Relaxed crystal structures

KBaYMoO6 (F-43m), relaxed in r2SCAN:
{"group": "F-43m", "cell": {"a": 8.328}, "sites": [["K", "4c", 0.25, 0.25, 0.25], ["Ba", "4d", 0.75, 0.75, 0.75], ["Y", "4a", 0, 0, 0], ["Mo", "4b", 0.5, 0.5, 0.5], ["O", "24f", 0.2692, 0, 0]]}

CsBaYWO6 (F-43m), relaxed in r2SCAN:
{"group": "F-43m", "cell": {"a": 8.449}, "sites": [["Cs", "4c", 0.25, 0.25, 0.25], ["Ba", "4d", 0.75, 0.75, 0.75], ["Y", "4a", 0, 0, 0], ["W", "4b", 0.5, 0.5, 0.5], ["O", "24f", 0.2707, 0, 0]]}

RbBaYWO6 (F-43m), relaxed in r2SCAN:
{"group": "F-43m", "cell": {"a": 8.376}, "sites": [["Rb", "4c", 0.25, 0.25, 0.25], ["Ba", "4d", 0.75, 0.75, 0.75], ["Y", "4a", 0, 0, 0], ["W", "4b", 0.5, 0.5, 0.5], ["O", "24f", 0.2696, 0, 0]]}

Y2Bi4O8Te (P4/mmm), relaxed in r2SCAN:
{"group": "P4/mmm", "cell": {"a": 5.482, "c": 9.672}, "sites": [["Y", "1a", 0, 0, 0], ["Y", "1c", 0.5, 0.5, 0], ["Bi", "4i", 0, 0.5, 0.2572], ["O", "8r", 0.2516, 0.2516, 0.1425], ["Te", "1b", 0, 0, 0.5]]}

RbRaYWO6 (F-43m), relaxed in r2SCAN:
{"group": "F-43m", "cell": {"a": 8.42}, "sites": [["Rb", "4c", 0.25, 0.25, 0.25], ["Ra", "4d", 0.75, 0.75, 0.75], ["Y", "4a", 0, 0, 0], ["W", "4b", 0.5, 0.5, 0.5], ["O", "24f", 0.2702, 0, 0]]}

RbBaYWO6 (P4/nmm), relaxed in r2SCAN:
{"group": "P4/nmm", "origin": 2, "cell": {"a": 5.916, "c": 8.403}, "sites": [["Rb", "2a", 0.75, 0.25, 0], ["Ba", "2b", 0.75, 0.25, 0.5], ["Y", "2c", 0.25, 0.25, 0.7557], ["W", "2c", 0.25, 0.25, 0.2514], ["O", "2c", 0.25, 0.25, 0.0281], ["O", "2c", 0.25, 0.25, 0.4889], ["O", "8j", 0.4804, 0.4804, 0.2632]]}

RbBaYWO6 (P42/mmc), relaxed in r2SCAN:
{"group": "P4_2/mmc", "cell": {"a": 5.925, "c": 8.375}, "sites": [["Rb", "2e", 0, 0, 0.25], ["Ba", "2f", 0.5, 0.5, 0.25], ["W", "2c", 0, 0.5, 0], ["Y", "2d", 0, 0.5, 0.5], ["O", "4i", 0, 0.5, 0.2302], ["O", "8q", 0.2372, 0.2761, 0]]}

KBaYWO6 (P4/nmm), relaxed in r2SCAN:
{"group": "P4/nmm", "origin": 2, "cell": {"a": 5.891, "c": 8.368}, "sites": [["K", "2a", 0.75, 0.25, 0], ["Ba", "2b", 0.75, 0.25, 0.5], ["Y", "2c", 0.25, 0.25, 0.7564], ["W", "2c", 0.25, 0.25, 0.2484], ["O", "2c", 0.25, 0.25, 0.0248], ["O", "2c", 0.25, 0.25, 0.4872], ["O", "8j", 0.4808, 0.4808, 0.26]]}
